Relaxed structures: Ni2Ge on InAs(110)

The contact is strained to fit the semiconductor's face, in one or more orientations, and the learned potential PET-MAD chose the terminations. DFT then relaxed each cell, with the semiconductor's middle held.

A periodic cell with two interfaces (As40Ge24In41Ni55), relaxed in r2SCAN:
160
Lattice="4.319 6.1079 0 -8.6379 6.1079 0 4.2488 -2.6836 40.3284" pbc="T T T"
In -4.319 6.108 1.08
In 0 6.108 1.08
In 4.319 6.108 1.08
As -6.478 7.635 1.08
As -2.159 7.635 1.08
As 2.159 7.635 1.08
In -2.16 3.054 3.239
In 2.16 3.054 3.239
As -4.319 4.581 3.239
As 0 4.581 3.239
In -2.159 9.162 3.239
As -4.319 10.689 3.239
In -4.319 6.108 5.399
In 0 6.108 5.399
In 4.319 6.108 5.399
As -6.478 7.635 5.399
As -2.16 7.635 5.399
As 2.159 7.635 5.399
In -2.103 3.141 7.486
As -4.365 4.511 7.531
In 2.148 3.057 7.576
As 4.319 4.569 7.604
As 0.046 4.654 7.562
In -2.212 9.104 7.566
As -1.998 1.628 9.606
As -2.246 7.442 9.624
In -4.46 5.967 9.718
In 0.139 6.236 9.703
As 2.138 1.56 9.756
In 4.354 6.018 9.856
In -2.955 8.811 11.745
In -1.125 2.846 11.762
As 0.737 4.84 11.839
As -5.462 4.849 11.952
In 2.18 2.337 12.334
In -0.051 8.45 12.612
As 4.207 5.469 12.683
As -2.363 5.443 12.901
Ni 2.007 -0.053 13.586
Ni -0.16 6.04 13.634
Ni 4.224 3.239 13.667
Ni -2.335 3.212 13.879
Ni 2.151 4.794 13.872
Ni -0.207 1.472 13.967
Ni -4.378 4.795 14.196
Ni -2.342 7.59 14.186
Ge 1.9 7.026 14.669
Ge -4.621 7.098 14.693
Ge -0.047 3.813 14.753
Ge -2.216 9.922 14.835
Ni 2.035 2.321 14.976
Ni 4.424 5.269 15.115
Ni -1.997 5.242 15.243
Ni -0.041 8.343 15.226
Ni -1.674 2.672 16.12
Ni -6.07 5.792 16.058
Ni 0.45 5.766 16.056
Ni -3.897 8.848 16.09
Ge 2.809 4.097 16.283
Ge 0.647 1.034 16.358
Ge -3.598 4.055 16.424
Ge -1.492 7.105 16.485
Ni -3.733 6.409 17.016
Ni 2.797 6.37 16.987
Ni 0.659 3.341 17.052
Ni -1.531 9.464 17.134
Ni 2.756 1.824 17.612
Ni 4.952 4.872 17.68
Ni -1.519 4.846 17.783
Ni 0.631 7.912 17.794
Ge 0.744 5.553 18.329
Ge -1.409 2.481 18.363
Ge -5.851 5.645 18.379
Ge -3.714 8.683 18.387
Ni 0.513 1.115 18.714
Ni 2.683 4.19 18.667
Ni -3.956 4.297 18.707
Ni -1.817 7.339 18.748
Ni 0.185 3.663 19.575
Ni 2.348 6.693 19.55
Ni -4.297 6.815 19.665
Ni -2.145 9.882 19.667
Ge 2.078 2.321 19.941
Ge -2.365 5.447 19.956
Ge 4.232 5.368 20.017
Ge -0.221 8.516 19.955
Ni -2.281 3.097 20.479
Ni -0.1 6.15 20.505
Ni 2.086 0.031 20.747
Ni 4.252 3.074 20.716
Ni 2.088 4.644 21.236
Ni -0.08 1.54 21.282
Ni -4.438 4.618 21.257
Ni -2.273 7.64 21.309
Ge -0.184 3.925 21.83
Ge 1.945 7.01 21.79
Ge -4.453 6.957 22.031
Ge -2.271 9.896 22.037
Ni 2.301 2.291 22.229
Ni -2.146 5.245 22.227
Ni 0.022 8.371 22.246
Ni 4.449 5.158 22.351
Ni -1.833 2.799 22.987
Ni 0.532 5.733 23.097
Ni 2.793 -0.548 23.271
Ni 4.74 2.742 23.346
Ge 0.859 0.907 23.494
Ge -1.382 7.015 23.553
Ge -3.75 4.136 23.658
Ge 2.778 4.156 23.665
Ni 2.89 6.547 23.933
Ni 0.603 3.254 24.007
Ni -3.605 6.423 24.346
Ni -1.412 4.748 24.549
Ni -1.57 9.23 24.542
Ni 2.781 1.781 24.628
Ni 0.768 7.953 24.587
As -1.443 2.519 25.306
As 4.873 2.35 25.671
In 0.943 5.575 25.687
In 2.847 -0.592 25.812
As -0.531 8.215 26.432
In 1.097 2.038 26.457
In -2.223 6.114 26.548
In 4.32 3.546 28.141
As 2.062 5.063 28.181
As 2.168 -1.028 28.382
In -4.43 3.416 28.651
In 0.049 3.358 28.687
As -2.195 4.775 28.761
As 4.276 2.031 30.436
In 2.089 6.444 30.505
In 2.163 0.445 30.593
In -2.286 6.515 30.695
As -0.078 7.938 30.712
As -0.061 1.829 30.778
As 2.116 -1.135 32.735
In 4.264 3.426 32.722
As 2.104 4.961 32.728
In -4.385 3.426 32.802
In -0.067 3.466 32.825
As -2.246 4.956 32.815
In 2.089 0.37 34.93
As -0.07 1.897 34.93
As 4.249 1.897 34.93
In -2.23 6.478 34.93
In 2.089 6.478 34.93
As -0.07 8.005 34.93
As 2.089 -1.157 37.089
In -4.389 3.424 37.089
In -0.07 3.424 37.089
In 4.249 3.424 37.089
As -2.23 4.951 37.089
As 2.089 4.951 37.089
In 2.089 0.37 39.249
As -0.07 1.897 39.249
As 4.249 1.897 39.249
In -2.23 6.478 39.249
In 2.089 6.478 39.249
As -0.07 8.005 39.249

A periodic cell with two interfaces (As49Ge48In49Ni96), relaxed in r2SCAN:
242
Lattice="8.6379 0 0 0 12.2159 0 -1.9879 -3.5895 41.9551" pbc="T T T"
In 0 0 1.08
In 4.319 0 1.08
As 2.16 1.527 1.08
As 6.478 1.527 1.08
In 0 6.108 1.08
In 4.319 6.108 1.08
As 2.16 7.635 1.08
As 6.478 7.635 1.08
In 2.159 3.054 3.239
In 6.478 3.054 3.239
As 0 4.581 3.239
As 4.319 4.581 3.239
In 2.159 9.162 3.239
In 6.478 9.162 3.239
As 0 10.689 3.239
As 4.319 10.689 3.239
In 0 0 5.399
In 4.319 0 5.399
As 2.16 1.527 5.399
As 6.478 1.527 5.399
In 0 6.108 5.399
In 4.319 6.108 5.399
As 2.16 7.635 5.399
As 6.478 7.635 5.399
In 2.142 3.107 7.51
In 6.489 3.104 7.534
In 2.128 9.171 7.545
As 4.327 10.586 7.474
As -0.009 4.637 7.556
As 4.306 4.576 7.552
In 6.534 9.124 7.563
As 0.016 10.759 7.647
As 6.2 1.388 9.544
In -0.05 0.342 9.648
In 4.143 6.197 9.612
As 6.444 7.486 9.658
As 2.073 7.784 9.745
In 4.724 -0.825 9.916
In 0.012 6.044 9.857
As 1.877 2.109 9.959
In 0.851 4.046 11.585
In 6.176 9.043 11.741
In 2.979 0.657 11.854
In 6.121 1.699 12.134
In 3.01 8.754 12.108
As 3.386 5.519 12.284
As 0.197 9.682 12.332
As 5.91 4.539 12.367
Ni 4.527 10.867 12.353
As 0.135 0.11 12.454
Ni 1.954 4.542 13.894
Ni 4.636 0.594 13.977
Ni 7.53 8.536 13.993
Ni 1.661 0.766 14.147
Ge -0.112 3.319 14.149
Ni 7.197 5.459 14.058
Ni 3.032 7.021 14.105
Ge 2.982 -1.196 14.15
Ni 7.577 1.146 14.232
Ge 0.553 6.718 14.165
Ge 5.588 7.308 14.194
Ni 1.479 9.013 14.239
Ge 6.074 10.754 14.185
Ge 3.31 2.592 14.258
Ni 5.856 3.023 14.323
Ni 4.559 5.084 14.308
Ni -0.188 10.947 14.346
Ge 3.284 8.776 15.89
Ge 5.692 1.364 16.018
Ni 1.529 2.683 15.965
Ni 0.431 4.98 15.965
Ge 2.806 5.404 16.02
Ni 4.438 -1.368 16.058
Ge 0.303 0.552 16.103
Ni 3.314 0.866 16.142
Ge 6.136 4.722 16.081
Ni 7.392 6.852 16.146
Ni 6.153 9.041 16.065
Ge -0.069 9.36 16.098
Ni 1.808 -1.304 16.155
Ni 6.904 -0.634 16.243
Ni 7.577 2.775 16.263
Ni 4.122 3.43 16.291
Ni 4.642 6.879 16.269
Ni 1.38 7.438 16.269
Ni 5.149 0.261 18.02
Ni 2.287 4.316 18.015
Ni 7.359 4.775 18.036
Ni 4.384 8.895 17.986
Ni -0.013 -1.308 18.056
Ge 3.158 -0.992 18.067
Ni 1.551 0.736 18.057
Ni 7.602 1.02 18.145
Ge 3.376 2.213 18.096
Ni 5.766 2.771 18.132
Ge 0.337 3.05 18.07
Ni 4.76 5.114 18.133
Ge 0.501 6.268 18.053
Ge 6.038 7.196 18.091
Ni -0.585 8.376 18.109
Ni 1.857 9.185 18.091
Ge 6.23 10.352 18.094
Ni 2.894 6.838 18.167
Ni 4.516 -1.61 19.98
Ni 6.965 -0.782 20.04
Ge 0.309 0.433 20.008
Ni 3.521 0.725 19.981
Ge 5.88 1.312 20.009
Ni 1.668 2.47 19.985
Ni -0.945 2.793 20.036
Ge 6.088 4.51 19.996
Ni 0.657 4.809 19.969
Ge 3.013 5.36 19.998
Ni 7.399 6.532 19.971
Ni 4.79 6.875 20.048
Ni 1.186 7.401 20.003
Ge 3.189 8.596 20
Ni 6.385 8.883 20.005
Ge 0.117 9.503 20.007
Ni 1.937 -1.278 20.057
Ni 4.11 3.28 20.055
Ni 5.216 0.158 21.921
Ni 1.631 0.656 21.896
Ge 0.368 2.998 21.949
Ni 2.393 4.19 21.904
Ni 7.401 4.721 21.9
Ge 0.549 6.237 21.908
Ni 2.909 6.78 21.948
Ge 6.111 7.096 21.949
Ni -0.534 8.316 21.9
Ni 4.5 8.797 21.934
Ge 6.301 10.284 21.95
Ni 0.05 -1.366 21.998
Ge 3.23 -1.082 21.994
Ni -0.962 0.982 21.99
Ge 3.452 2.112 21.967
Ni 5.8 2.707 21.999
Ni 4.8 5.065 21.966
Ni 1.909 9.113 21.996
Ni 0.705 4.739 23.706
Ni 3.525 0.648 23.811
Ni 1.663 2.347 23.827
Ni 7.482 6.523 23.767
Ni 6.438 8.841 23.828
Ni 4.592 -1.655 23.859
Ni 7.017 -0.854 23.886
Ge 0.428 0.285 23.893
Ge 5.914 1.223 23.906
Ni -0.905 2.706 23.918
Ge 6.12 4.442 23.859
Ge 3.095 5.334 23.86
Ni 1.273 7.252 23.893
Ge 3.271 8.491 23.912
Ge 0.185 9.358 23.893
Ni 2.054 -1.444 24.011
Ni 4.124 3.168 23.958
Ni 4.933 6.792 23.97
Ni -0.951 4.798 25.54
Ni 2.218 4.051 25.568
Ni 5.062 0.004 25.711
Ni -0.614 8.139 25.695
Ni -0.913 0.646 25.843
Ni 1.83 0.583 25.761
Ni 4.676 8.844 25.752
Ge 6.54 -1.903 25.901
Ni 0.352 -1.567 25.934
Ge 0.286 2.728 25.9
Ni 4.904 4.727 25.88
Ge 3.659 2.112 26.015
Ni 6.02 2.477 25.963
Ge 0.871 6.268 25.957
Ni 3.281 6.576 25.953
Ni 2.022 8.72 25.975
Ge 3.132 -1.379 26.11
Ge 5.997 6.871 26.059
Ge 6.675 4.235 27.52
Ge 3.03 4.701 27.606
Ni 1.912 2.423 27.668
Ni 0.572 4.513 27.676
Ni -0.975 6.46 27.668
Ni 6.56 8.759 27.726
Ge 0.362 8.931 27.724
Ni 4.777 -1.706 27.791
Ge 5.834 0.773 27.818
Ni -1.203 -0.891 27.877
Ge 0.857 0.212 27.883
Ni 3.456 0.453 27.871
Ge 4.012 8.144 27.912
Ni -0.818 2.099 27.986
Ni 1.996 6.864 28.092
Ni 4.765 2.949 28.226
Ni 4.981 5.747 28.275
Ni 0.709 -1.658 29.447
As 0.419 5.933 29.546
As 3.256 -1.278 29.552
As 0.562 3.178 29.627
As 6.955 -2.093 29.741
In 6.429 7.276 29.811
In 3.078 2.082 30.008
In 2.053 8.479 30.143
As 4.838 4.396 30.228
In 6.659 2.474 30.319
In 0.316 -0.714 31.801
In 4.418 -0.688 32.026
As 6.674 0.742 32.241
As 2.382 0.992 32.285
In 0.21 5.71 32.337
As 6.596 7.071 32.409
As 2.376 7.198 32.431
In 4.443 5.587 32.566
As 0.196 -1.925 34.291
In 6.675 2.388 34.324
As 4.506 -2.023 34.356
In 2.308 2.499 34.406
As 0.152 4.008 34.359
As 4.509 3.913 34.523
In 2.312 8.76 34.524
In 6.704 8.754 34.46
In 0.172 -0.535 36.556
In 4.491 -0.535 36.556
As 2.331 0.992 36.556
As 6.65 0.992 36.556
In 0.172 5.572 36.556
In 4.491 5.572 36.556
As 2.331 7.099 36.556
As 6.65 7.099 36.556
As 0.172 -2.062 38.716
As 4.491 -2.062 38.716
In 2.331 2.518 38.716
In 6.65 2.518 38.716
As 0.172 4.045 38.716
As 4.491 4.045 38.716
In 2.331 8.626 38.716
In 6.65 8.626 38.716
In 0.172 -0.535 40.875
In 4.491 -0.535 40.875
As 2.331 0.992 40.875
As 6.65 0.992 40.875
In 0.172 5.572 40.875
In 4.491 5.572 40.875
As 2.331 7.099 40.875
As 6.65 7.099 40.875

A periodic cell with two interfaces (As39Ge30In40Ni60), relaxed in r2SCAN:
169
Lattice="4.319 6.1079 0 -8.6379 6.1079 0 -3.6058 1.0746 41.9587" pbc="T T T"
As -2.159 1.527 1.08
In -8.638 6.108 1.08
In -4.319 6.108 1.08
In 0 6.108 1.08
As -6.478 7.635 1.08
As -2.16 7.635 1.08
In -2.16 3.054 3.239
As -4.319 4.581 3.239
As 0 4.581 3.239
In -6.478 9.162 3.239
In -2.16 9.162 3.239
As -4.319 10.689 3.239
As -2.159 1.527 5.399
In -8.638 6.108 5.399
In -4.319 6.108 5.399
In 0 6.108 5.399
As -6.478 7.635 5.399
As -2.159 7.635 5.399
As -4.34 4.538 7.505
In -2.145 3.057 7.56
As 0.004 4.601 7.559
In -2.187 9.136 7.568
In -6.48 9.177 7.557
As -4.314 10.702 7.572
In -4.377 6.071 9.635
As -2.117 1.542 9.723
In -8.606 6.131 9.727
In 0.015 6.162 9.695
As -2.221 7.568 9.692
As -6.465 7.677 9.74
As -4.437 4.323 11.585
In -2.098 3.128 11.849
As 0.016 4.713 11.881
In -2.282 8.952 11.943
In -6.495 9.26 11.873
As -4.278 10.738 11.917
In -4.402 5.382 13.937
In -8.13 5.96 14.136
As -2.884 7.56 14.124
In 0.422 5.902 14.249
As -2.335 2.145 14.305
As -6.605 8.367 14.425
Ni -0.351 1.806 15.585
Ni -3.242 3.87 15.739
Ni -6.091 6.089 15.748
Ni -1.686 6.293 15.731
Ni -4.527 8.285 15.712
Ni -7.34 10.086 15.947
Ge -0.355 8.116 16.262
Ge -3.16 10.104 16.273
Ge -6.012 12.014 16.302
Ge -1.022 4.034 16.461
Ge -3.88 6.033 16.789
Ni -2.38 1.96 17.088
Ni -5.315 4.077 17.128
Ge -6.676 8.062 17.066
Ni -8.152 6.096 17.179
Ni 0.332 5.917 17.453
Ni -2.592 7.979 17.553
Ni -5.312 9.983 17.597
Ni -8.715 8.579 18.162
Ni -2.877 4.308 18.257
Ni -5.771 6.297 18.338
Ni -0.133 8.263 18.618
Ni -3.01 10.302 18.721
Ni -5.874 12.354 18.686
Ge -1.499 6.319 18.916
Ge -7.3 10.439 18.928
Ge -4.383 8.321 19.008
Ge -2.214 2.284 19.407
Ge -5.071 4.262 19.476
Ge -7.991 6.338 19.488
Ni -6.624 8.305 19.707
Ni -0.853 4.247 19.793
Ni -3.682 6.22 19.754
Ni 0.71 6.423 20.159
Ni -2.147 8.419 20.181
Ni -5.091 10.441 20.168
Ni -8.981 7.992 20.847
Ni -3.2 3.906 20.913
Ni -6.086 5.96 20.876
Ni -1.662 6.11 21.323
Ni -4.55 8.111 21.331
Ni -7.44 10.162 21.303
Ge -3.188 10.089 21.546
Ge -0.275 8.052 21.597
Ge -6.036 12.105 21.576
Ge -1.011 3.977 22.137
Ge -3.879 6.004 22.112
Ge -6.771 8.053 22.078
Ni -2.372 2.002 22.348
Ni -5.294 4.06 22.336
Ni -8.138 6.102 22.362
Ni 0.407 5.946 22.767
Ni -2.506 8.005 22.802
Ni -5.378 9.989 22.803
Ni -2.959 4.303 23.509
Ni -5.786 6.396 23.495
Ni -8.639 8.394 23.498
Ni -0.134 8.299 23.947
Ni -3.024 10.358 23.893
Ni -5.818 12.352 23.924
Ge -1.503 6.353 24.144
Ge -7.215 10.429 24.225
Ge -4.339 8.421 24.283
Ge -2.248 2.213 24.706
Ge -5.164 4.278 24.715
Ge -7.964 6.302 24.819
Ni -0.862 4.207 24.863
Ni -3.721 6.24 24.939
Ni -6.573 8.296 24.921
Ni 0.708 6.347 25.332
Ni -2.201 8.49 25.478
Ni -5.023 10.508 25.581
Ni -3.273 3.893 26.104
Ni -5.979 5.919 26.136
Ni -9.049 8.011 26.087
Ni -1.724 6.079 26.428
Ni -7.52 10.106 26.505
Ni -4.546 8.043 26.566
Ge -0.215 8.065 26.866
Ge -6.108 12.142 27.132
Ge -1.132 4.015 27.26
Ge -6.807 7.954 27.26
Ge -3.28 9.926 27.321
Ge -3.86 5.942 27.447
Ni -8.155 6.022 27.425
Ni -5.29 4.015 27.753
Ni 0.319 6.007 27.788
Ni -2.375 2.146 27.91
Ni -2.368 7.873 27.979
Ni -5.565 9.85 28.041
In -7.808 10.297 29.398
In -7.882 6.8 29.867
As -1.308 9.023 29.853
In 0.625 7.25 30.037
In -3.497 7.241 30.142
As -9.892 8.639 30.055
As -5.736 8.687 30.177
In -5.838 4.146 32.212
In -1.457 4.102 32.2
As -3.612 5.636 32.223
As -7.948 5.671 32.27
In -5.742 10.221 32.33
As -7.918 11.799 32.251
In -7.932 7.197 34.409
In -3.581 7.17 34.393
In 0.725 7.199 34.42
As -10.08 8.73 34.401
As -1.434 8.718 34.377
As -5.755 8.68 34.453
In -5.765 4.129 36.56
In -1.446 4.129 36.56
As -7.925 5.656 36.56
As -3.606 5.656 36.56
In -5.765 10.237 36.56
As -7.925 11.764 36.56
In -7.925 7.183 38.719
In -3.606 7.183 38.719
In 0.713 7.183 38.719
As -10.084 8.71 38.719
As -5.765 8.71 38.719
As -1.446 8.71 38.719
In -5.765 4.129 40.879
In -1.446 4.129 40.879
As -7.925 5.656 40.879
As -3.606 5.656 40.879
In -5.765 10.237 40.879
As -7.925 11.764 40.879

A periodic cell with two interfaces (As28Ge18In28Ni43), relaxed in r2SCAN:
117
Lattice="0 6.1079 0 -8.6379 0 0 1.7768 0.9058 42.9341" pbc="T T T"
As -6.478 1.527 1.08
As -2.159 1.527 1.08
In -4.319 6.108 1.08
In 0 6.108 1.08
In -6.478 3.054 3.239
In -2.159 3.054 3.239
As -4.319 4.581 3.239
As 0 4.581 3.239
As -6.478 1.527 5.399
As -2.16 1.527 5.399
In -4.319 6.108 5.399
In 0 6.108 5.399
In -6.497 3.09 7.527
As -4.302 4.56 7.531
In -2.15 3.032 7.58
As -0.025 4.604 7.579
As -6.452 1.465 9.604
In -4.27 6.103 9.656
In -0.04 6.181 9.719
As -2.188 1.592 9.819
In -6.461 3.041 11.662
As 0.007 4.537 11.787
As -4.376 4.66 11.838
In -2.217 3.126 12.042
As -6.381 2.119 14.204
In -4.737 5.893 14.166
In 0.489 4.714 14.348
As -1.956 2.212 14.609
Ni -4.201 2.08 15.599
Ni 0.259 2.276 15.604
Ni -5.86 4.005 15.592
Ni -2.622 6.297 15.592
Ni -6.887 6.368 15.74
Ni -1.355 4.129 16.033
Ge -3.625 4.254 16.346
Ge -0.493 6.27 16.709
Ge -6.266 2.16 17.031
Ni -1.984 2.027 17.131
Ni -4.821 6.176 17.086
Ni -7.716 4.271 17.198
Ni -2.456 5.66 18.055
Ni 0.407 1.788 18.185
Ni -5.177 3.853 18.167
Ge -3.747 1.578 18.506
Ge -0.961 3.669 18.46
Ge -6.594 5.715 18.555
Ni -0.188 5.721 19.304
Ni -5.937 1.685 19.411
Ni -3.077 3.64 19.453
Ni -1.639 1.621 19.778
Ni -7.379 3.694 19.787
Ni -4.488 5.735 19.782
Ge 0.559 1.595 20.638
Ge -2.297 5.645 20.592
Ge -5.187 3.664 20.669
Ni -3.852 1.716 20.981
Ni -0.942 3.733 20.959
Ni -6.7 5.793 21.013
Ni -6.215 2.037 22.014
Ni -3.319 4.082 22.033
Ni -0.463 6.075 21.988
Ge -1.983 2.128 22.312
Ge 0.9 4.176 22.347
Ge -4.851 6.234 22.38
Ni 0.204 2.075 23.163
Ni -5.539 4.16 23.209
Ni -2.669 6.175 23.223
Ni -4.09 2.14 23.581
Ni -1.233 4.094 23.606
Ni -6.982 6.181 23.686
Ge -6.253 2.143 24.48
Ge -3.394 4.198 24.521
Ge -0.575 6.176 24.461
Ni -1.964 1.998 24.821
Ni 0.989 4.02 24.775
Ni -4.71 6.197 24.89
Ni 0.469 1.677 25.723
Ni -5.18 3.674 25.867
Ni -2.401 5.82 25.875
Ge -0.883 3.573 26.161
Ge -6.575 5.564 26.161
Ge -3.716 1.672 26.504
Ni -5.965 1.572 26.914
Ni -0.209 5.632 26.994
Ni -2.981 3.768 27.146
Ni -7.338 3.591 27.295
Ni -1.558 1.559 27.397
Ni -4.457 5.704 27.409
As 0.647 1.535 28.143
As -2.353 5.692 28.524
Ni -6.798 5.755 28.562
In -5.155 3.684 28.817
In -0.044 4.288 29.441
In -6.771 0.653 30.913
In -2.473 1.018 30.917
As -4.727 2.375 31.052
As -0.256 2.409 31.265
As -2.535 5.52 33.118
In -4.683 3.96 33.183
As -6.853 5.467 33.245
In -0.396 3.975 33.353
In -2.558 0.875 35.336
In -6.829 0.92 35.367
As -4.677 2.448 35.368
As -0.391 2.39 35.443
In -4.702 3.96 37.535
In -0.383 3.96 37.535
As -6.861 5.487 37.535
As -2.542 5.487 37.535
In -6.861 0.906 39.695
In -2.542 0.906 39.695
As -4.702 2.433 39.695
As -0.383 2.433 39.695
In -4.702 3.96 41.854
In -0.383 3.96 41.854
As -6.861 5.487 41.854
As -2.542 5.487 41.854
